Relaxed structures from a DFT study of the reaction Hf-O + HBr → Hf-Br + H-O of one molecule with one Hf-O bond in amorphous HfO2

They can include metastable forms, forms that only their symmetry keeps from distorting, and reference structures, such as a clean host or a free molecule. Many lattices were held, and may come from another functional. Learned potentials proposed many of the starting structures, and made any amorphous part.

A cell of the film after the gas was taken out (36 Hf and 72 O atoms), relaxed in r2SCAN+rVV10:
108
Lattice="10.7145 0.1973 -0.1359 0.1943 10.854 0.1814 -0.1322 0.1813 10.7208" pbc="T T T"
Hf 8.874 7.637 0.023
Hf 10.065 3.837 0.064
O 8.125 3.868 0.112
O 5.881 1.96 0.193
Hf 6.303 9.671 0.448
Hf 3.689 1.843 0.545
O 5.713 6.068 0.545
O 2.272 8.492 0.501
O 10.249 1.985 0.639
O 3.895 3.956 0.595
O 4.173 10.62 0.911
O 10.686 7.642 1.124
O 8.239 9.25 1.164
O 8.172 0.965 1.333
Hf 3.997 7.226 1.346
O 10.766 10.401 1.33
O 8.36 6.428 1.518
O 2.069 2.243 1.565
O 10.744 4.732 1.744
O 2.198 6.302 1.7
Hf 2.194 4.203 1.844
O 5.902 8.248 2.01
O 6.329 3.967 2.081
Hf 6.704 1.958 2.27
Hf 1.232 8.792 2.317
O 6.38 10.657 2.34
Hf 9.935 1.151 2.543
O 4.57 1.797 2.538
Hf 6.626 5.894 2.467
Hf 10.087 6.368 2.835
O 3.257 8.758 2.777
O 4.538 6.049 2.969
Hf 4.421 10.386 2.986
O 8.532 2.578 3.137
Hf 7.222 9.02 3.456
O 2.82 3.849 3.75
O 8.251 5.33 3.832
O 0.588 7.651 3.812
O 8.88 7.795 3.816
O 0.569 10.22 3.921
O 3.061 0.499 4.019
O 8.718 10.565 3.977
O 0.182 1.971 4.188
O 6.392 7.17 4.153
O 6.231 1.729 4.382
O 0.145 4.908 4.354
Hf 4.214 2.434 4.537
Hf 9.35 3.739 4.618
O 5.685 9.88 4.647
Hf 4.474 6.261 4.979
Hf 10.087 9.022 5.047
Hf 1.398 0.5 5.167
O 4.859 4.221 5.322
Hf 7.491 0.531 5.377
Hf 1.695 4.14 5.527
O 2.481 2.234 5.629
Hf 7.825 6.687 5.583
O 3.765 8.086 5.626
O 8.632 2.103 5.742
O 2.519 5.965 5.668
O 7.853 8.851 5.667
O 10.621 7.349 6.236
O 10.669 3.848 6.335
O 6.084 6.095 6.287
O 1.081 9.419 6.345
O 8.551 4.921 6.372
Hf 4.74 9.577 6.552
O 3.207 10.819 6.725
O 9.316 10.312 6.789
O 4.753 2.199 6.914
Hf 2.021 7.553 6.939
O 0.541 1.149 6.979
O 6.575 10.847 7.17
Hf 5.747 4.3 7.293
Hf 9.447 2.619 7.524
O 2.365 3.721 7.455
O 8.46 7.259 7.572
O 5.961 8.377 7.616
Hf 2.691 1.665 7.729
Hf 10.006 5.899 7.696
O 7.299 2.816 7.916
O 4.183 5.676 7.879
Hf 7.807 9.159 7.932
O 3.577 8.482 8.077
Hf 0.225 10.205 8.232
O 1.366 6.035 8.27
Hf 5.857 1.52 8.595
O 9.593 1.117 8.823
O 9.919 4.104 8.757
O 4.217 0.337 8.872
O 6.478 5.473 8.944
O 1.233 8.495 8.859
O 1.583 0.229 9.03
O 4.931 3.48 9.018
Hf 5.211 7.084 9.064
Hf 2.896 4.566 9.181
O 9.446 9.425 9.404
O 2.608 2.515 9.572
O 9.94 6.543 9.678
Hf 3.036 9.643 9.675
O 7.233 10.919 9.734
O 7.038 8.248 9.796
O 3.283 6.577 10.097
Hf 1.202 6.894 10.379
O 1.287 4.772 10.524
O 4.694 8.638 10.451
Hf 6.042 4.29 10.626
Hf 9.181 11.154 10.755

A cell of the film after the reaction (1 Br, 1 H, 36 Hf and 72 O atoms), relaxed in r2SCAN+rVV10:
110
Lattice="10.7145 0.1973 -0.1359 0.1943 10.854 0.1814 -0.1322 0.1813 10.7208" pbc="T T T"
Hf 1.703 1.007 0.005
Hf 10.145 4.145 -0.026
O 8.222 3.746 0.095
O 6.358 1.905 0.177
O 10.543 2.15 0.159
O 4.032 3.817 0.402
O 2.484 8.356 0.511
O 5.76 6.037 0.633
Hf 6.598 9.2 0.698
O 3.507 10.717 0.716
O 0.558 10.352 0.89
O 0.393 7.359 1.13
O 8.77 9.441 1.052
Hf 3.956 7.099 1.344
O 2.363 5.658 1.495
O 8.779 1.078 1.59
Br 9.063 5.856 1.741
O 1.904 1.726 1.889
Hf 2.784 3.613 1.906
O 0.596 3.865 1.973
Hf 7.062 1.975 2.145
O 6.418 3.911 2.076
O 7.156 7.858 2.093
O 4.903 8.851 2.228
O 6.455 10.753 2.17
Hf 10.501 2.001 2.4
Hf 1.39 9.117 2.364
Hf 6.519 5.886 2.615
Hf 4.33 10.86 2.577
O 4.391 2.013 2.719
Hf 0.931 6.149 2.842
O 4.54 5.866 2.902
O 8.844 2.998 3.035
O 2.519 7.522 2.985
O 0.164 7.996 3.538
O 2.667 10.273 3.536
H 8.916 7.318 3.619
Hf 6.689 9.087 3.756
O 0.206 10.638 3.813
O 3.047 4.068 3.888
O 6.509 1.908 4.213
O 7.773 5.371 4.184
O 8.319 10.368 4.181
O 0.105 5 4.298
O 5.998 7.184 4.277
O 8.547 7.861 4.335
O 0.518 2.286 4.379
O 5.289 10.363 4.581
Hf 4.634 2.644 4.692
Hf 9.197 4.057 4.705
Hf 4.214 6.151 4.895
Hf 10.006 9.266 4.877
Hf 1.512 0.418 4.996
O 2.799 1.999 5.318
O 5.296 4.425 5.314
Hf 7.47 0.675 5.476
Hf 1.601 3.833 5.46
O 2.32 5.831 5.605
O 3.644 7.995 5.552
O 8.756 2.19 5.682
Hf 7.442 6.744 5.806
O 6.903 8.912 5.903
O 1.044 9.466 6.145
O 10.65 7.434 6.181
O 10.532 4.104 6.376
Hf 4.809 9.341 6.469
O 3.298 10.661 6.527
O 8.235 4.946 6.583
O 4.942 2.236 6.749
O 5.734 6.462 6.702
O 9.238 10.195 6.67
Hf 1.936 7.493 6.816
O 0.772 1.095 6.853
O 2.45 3.52 7.263
Hf 5.878 4.296 7.381
O 6.789 11.048 7.379
Hf 2.895 1.508 7.53
O 8.455 7.411 7.484
Hf 9.337 2.711 7.563
Hf 9.999 5.977 7.578
O 4.172 5.394 7.944
O 7.353 2.75 8.005
O 3.598 8.259 7.995
Hf 0.264 10.167 8.041
O 1.391 5.993 8.144
O 5.871 8.737 8.125
Hf 7.759 9.276 8.069
O 4.239 0.297 8.707
O 9.665 1.076 8.662
O 9.867 4.195 8.713
Hf 5.939 1.423 8.827
O 1.286 8.476 8.764
O 4.994 3.289 9.004
O 6.53 5.382 9.012
Hf 5.232 6.971 8.974
O 1.842 10.919 9.142
Hf 2.956 4.342 9.161
O 9.575 9.467 9.281
O 2.449 2.36 9.42
O 10.038 6.54 9.589
Hf 3.221 9.49 9.602
O 7.287 10.75 9.895
O 3.397 6.482 10.021
O 7.335 8.032 9.962
Hf 1.385 6.783 10.183
O 1.294 4.681 10.286
O 4.841 8.558 10.464
Hf 9.056 0.415 10.566
Hf 6.056 4.192 10.672
Hf 9.169 8.047 10.695

A cell of the film after the gas was taken out (36 Hf and 72 O atoms), relaxed in r2SCAN+rVV10:
108
Lattice="10.7145 0.1973 -0.1359 0.1943 10.854 0.1814 -0.1322 0.1813 10.7208" pbc="T T T"
Hf 1.657 1.068 0.042
O 6.599 2.03 -0.035
O 3.824 3.884 0.231
Hf 10.1 4.354 0.152
O 10.405 2.343 0.281
O 5.696 6.032 0.401
Hf 9.021 7.39 0.468
O 2.412 8.463 0.677
Hf 6.657 9.206 0.663
O 3.49 10.863 0.781
O 8.781 9.333 1.008
O 8.606 5.492 1.084
O 0.541 10.525 1.124
Hf 4.044 7.099 1.298
O 2.341 5.889 1.375
O 0.245 7.264 1.386
O 8.696 0.942 1.527
Hf 2.495 3.863 1.716
O 6.525 3.829 1.771
O 1.768 1.964 1.885
O 7.352 7.687 1.93
O 0.444 4.328 2.035
O 6.496 10.767 2.044
Hf 7.044 1.908 2.13
O 5.08 8.795 2.237
Hf 10.419 1.736 2.389
Hf 6.793 5.746 2.423
Hf 1.449 9.128 2.462
O 4.723 5.673 2.629
Hf 4.449 10.81 2.605
O 4.584 1.947 2.679
O 8.833 2.892 2.921
Hf 1.039 6.111 3.068
O 2.794 7.418 3.14
O 2.729 10.283 3.535
O 2.579 4.573 3.627
O 0.455 7.977 3.762
Hf 6.815 8.929 3.773
O 0.241 10.595 3.84
O 7.778 5.128 4.057
O 6.046 7.005 4.146
O 6.659 1.921 4.224
O 8.364 10.288 4.186
O 0.392 2.336 4.348
O 10.726 5.251 4.333
O 8.584 7.766 4.374
Hf 4.053 6.241 4.513
O 5.448 10.369 4.533
Hf 4.743 2.503 4.689
Hf 9.27 3.897 4.663
Hf 1.527 0.434 5.016
O 2.779 2.133 5.02
Hf 9.973 9.049 4.969
O 4.944 4.39 5.223
Hf 1.59 3.875 5.426
Hf 7.542 0.591 5.478
O 3.77 7.971 5.57
O 8.851 2.087 5.736
O 2.329 5.874 5.671
Hf 7.482 6.59 5.683
O 6.819 8.753 5.852
O 1.113 9.448 6.213
O 10.69 7.443 6.329
O 3.408 10.806 6.384
O 8.412 4.875 6.462
Hf 4.875 9.369 6.482
O 10.65 4.023 6.554
O 4.978 2.102 6.66
O 9.247 10.128 6.685
O 5.887 6.247 6.791
O 0.923 1.091 6.864
Hf 2.006 7.511 6.876
O 2.614 3.531 7.143
Hf 5.685 4.252 7.332
O 6.79 10.914 7.346
O 8.434 7.302 7.445
Hf 2.929 1.518 7.544
Hf 9.269 2.796 7.616
Hf 9.967 5.959 7.646
O 7.248 2.744 7.861
O 3.566 8.465 7.939
O 4.167 5.436 8.148
O 5.907 8.638 8.109
Hf 7.832 9.135 8.114
Hf 0.265 10.152 8.073
O 1.368 5.936 8.256
O 4.201 0.285 8.704
O 9.695 1.157 8.682
Hf 5.963 1.36 8.725
O 1.297 8.46 8.842
O 4.77 3.102 8.887
O 9.501 4.277 8.914
Hf 2.696 4.401 9.015
O 6.522 5.128 9.05
Hf 5.335 6.927 9.044
O 2.164 2.432 9.319
O 9.594 9.523 9.272
O 1.793 10.883 9.26
O 9.998 6.608 9.711
Hf 3.186 9.457 9.655
O 7.379 7.987 9.913
O 7.252 10.711 9.889
O 3.302 6.786 9.987
Hf 1.288 6.916 10.33
O 1.195 4.67 10.434
O 4.871 8.633 10.471
Hf 5.659 4.103 10.573
Hf 9.237 11.112 10.682
